Relaxed structures from a DFT study of the etch step (*Ge)(*GeH)(*Si)Si(OH) + HBr(g) → (*Ge)(*GeH)SiBr(OH) + *SiH (HBr breaking the Si-Si back bond) on Si0.5Ge0.5(100), with OH on each dimer's Si and H on its Ge, on alternate sides of the row

They can include metastable forms, forms that only their symmetry keeps from distorting, and reference structures, such as a clean host or a free molecule. Many lattices were held, and may come from another functional. Learned potentials proposed many of the starting structures, and made any amorphous part.

A slab (1 Br, 28 Ge, 25 H, 4 O and 28 Si atoms), relaxed in r2SCAN+rVV10 with the first 32 atoms held:
86
Lattice="11.0667 0 0 0 11.0667 0 0 0 27.5" pbc="T T F"
H 3.598 0.842 6.015
H 9.121 0.841 6.006
H 4.704 1.916 6.021
H 10.257 1.954 6.036
H 0.807 3.582 6.037
H 6.372 3.599 6.017
H 1.93 4.685 6.029
H 7.483 4.721 6.046
H 9.133 6.326 6.044
H 3.584 6.371 6
H 4.724 7.488 6.036
H 10.237 7.505 6.044
H 0.831 9.102 6.049
H 6.342 9.119 6.042
H 1.928 10.234 6.017
H 7.467 10.225 6.018
Ge 2.767 0 6.959
Ge 8.3 0 6.959
Si 0 2.767 6.959
Ge 5.533 2.767 6.959
Ge 2.767 5.533 6.959
Si 8.3 5.533 6.959
Si 0 8.3 6.959
Si 5.533 8.3 6.959
Si 1.383 1.383 8.343
Ge 6.917 1.383 8.343
Si 4.15 4.15 8.343
Ge 9.683 4.15 8.343
Si 1.383 6.917 8.343
Si 6.917 6.917 8.343
Ge 4.15 9.683 8.343
Ge 9.683 9.683 8.343
Si 5.537 0.007 9.711
Si 2.727 2.809 9.687
Si 0.071 5.509 9.713
Ge 5.532 5.53 9.725
Ge 2.755 8.265 9.744
Si 8.262 8.295 9.682
Ge -0.001 0.043 9.765
Ge 8.318 2.743 9.792
Ge 4.123 1.408 11.028
Ge 9.678 6.895 10.987
Si 6.918 4.159 11.082
Si 1.4 9.688 11.058
Ge 6.908 9.694 11.122
Si 9.705 1.403 11.222
Si 1.394 4.133 11.169
Ge 4.166 6.909 11.235
Si 8.273 5.543 12.35
Ge 11.061 8.312 12.383
Si 2.761 11.042 12.36
Ge 5.543 2.794 12.455
Si 0.01 2.775 12.567
Si 5.534 8.364 12.578
Ge 8.338 11.043 12.617
Ge 2.77 5.49 12.701
Si 7.015 6.95 13.732
Si 1.374 1.243 13.769
Si 4.069 9.747 13.841
Ge 9.606 4.244 13.868
Si 9.752 9.591 13.913
Ge 6.828 1.366 13.958
Ge 1.276 6.97 13.974
Ge 4.209 4.018 14.112
H 6.128 6.014 14.479
Si 4.956 0.404 15.138
Ge 3.148 2.063 15.114
Ge 8.763 7.792 15.135
Ge 2.24 8.884 15.138
Si 0.452 10.587 15.071
Si 10.491 6.041 15.175
Ge 7.932 3.123 15.258
Si 5.849 4.177 15.943
H 2.678 2.352 16.569
H 8.556 2.59 16.568
H 8.304 8.192 16.551
H 2.648 8.564 16.595
O 11.049 11.059 16.591
O 10.818 5.479 16.7
O 5.322 11 16.68
H 0.561 0.614 17.043
O 5.438 2.968 17.025
H 5.635 0.672 17.218
Br 5.766 6.014 17.248
H 0.02 6.128 17.357
H 4.708 3.177 17.619
